Relaxed surfaces of FeNi15Cu4 (P21/m)

Miller indices refer to the conventional cell with roughly a = 7.0 Å, b = 7.0 Å, c = 17.5 Å, beta = 90.0°. A slab's termination, or an adsorbate's site, needn't be the most stable one. Unless it was free, the lattice is the bulk crystal's, which may come from another functional.

A (001) slab (16 Cu, 4 Fe and 60 Ni atoms, net moment 52.9 μB), relaxed in r2SCAN:
80
Lattice="7.0076 0 0 0 7.0186 0 0 0 29.8614" pbc="T T F"
Cu 2.66 3.524 7.121
Cu 6.105 3.527 7.117
Cu 0.885 5.264 7.108
Cu 4.376 5.264 7.13
Cu 2.66 7.004 7.121
Cu 6.105 7.001 7.117
Fe 0.871 1.755 7.229
Ni 4.383 1.755 7.211
Ni 0.877 0.002 8.844
Ni 2.626 1.755 8.844
Ni 6.141 1.755 8.85
Ni 0.877 3.508 8.844
Ni 4.384 0.012 8.875
Ni 4.384 3.497 8.875
Ni 2.629 5.264 8.89
Ni 6.136 5.264 8.859
Ni 0.876 1.755 10.586
Ni 4.382 1.755 10.601
Ni 2.625 3.51 10.586
Ni 6.138 3.511 10.58
Ni 0.872 5.264 10.592
Ni 4.387 5.264 10.586
Ni 2.625 7.018 10.586
Ni 6.138 7.017 10.58
Ni 0.873 -0.001 12.305
Ni 2.627 1.755 12.307
Fe 6.13 1.755 12.315
Ni 0.873 3.51 12.305
Ni 4.389 3.511 12.312
Ni 2.628 5.264 12.297
Ni 6.139 5.264 12.303
Ni 4.389 7.017 12.312
Ni 0.86 1.755 14.045
Ni 4.401 1.755 14.05
Ni 4.406 5.264 14.032
Cu 2.626 3.512 14.059
Ni 6.145 3.52 14.055
Ni 0.853 5.264 14.057
Cu 2.626 7.016 14.059
Ni 6.145 7.008 14.055
Ni 0.862 0.01 15.807
Cu 4.381 0.002 15.802
Ni 2.602 1.755 15.83
Ni 6.155 1.755 15.805
Ni 0.862 3.499 15.807
Cu 4.381 3.507 15.802
Ni 2.607 5.264 15.812
Ni 6.147 5.264 15.817
Ni 2.619 0.001 17.55
Ni 2.619 3.508 17.55
Fe 0.877 5.264 17.546
Ni 6.135 0.001 17.556
Ni 0.869 1.755 17.559
Ni 4.379 1.755 17.565
Ni 6.135 3.509 17.556
Ni 4.38 5.264 17.554
Ni 0.869 0.001 19.282
Ni 4.382 0.001 19.275
Ni 2.621 1.755 19.275
Ni 6.136 1.755 19.27
Ni 0.869 3.508 19.282
Ni 4.382 3.508 19.275
Ni 2.626 5.264 19.26
Ni 6.131 5.264 19.275
Ni 0.871 1.755 21.003
Ni 4.379 1.755 20.972
Ni 2.623 3.521 20.986
Ni 6.13 3.511 21.018
Ni 0.867 5.264 21.012
Ni 4.382 5.264 21.017
Ni 2.623 7.006 20.986
Ni 6.13 7.017 21.018
Fe 6.136 5.264 22.632
Cu 0.903 0.017 22.745
Cu 4.347 0.014 22.74
Cu 2.631 1.755 22.732
Cu 0.903 3.492 22.745
Cu 4.347 3.495 22.74
Ni 2.624 5.264 22.65
Cu 6.122 1.755 22.753
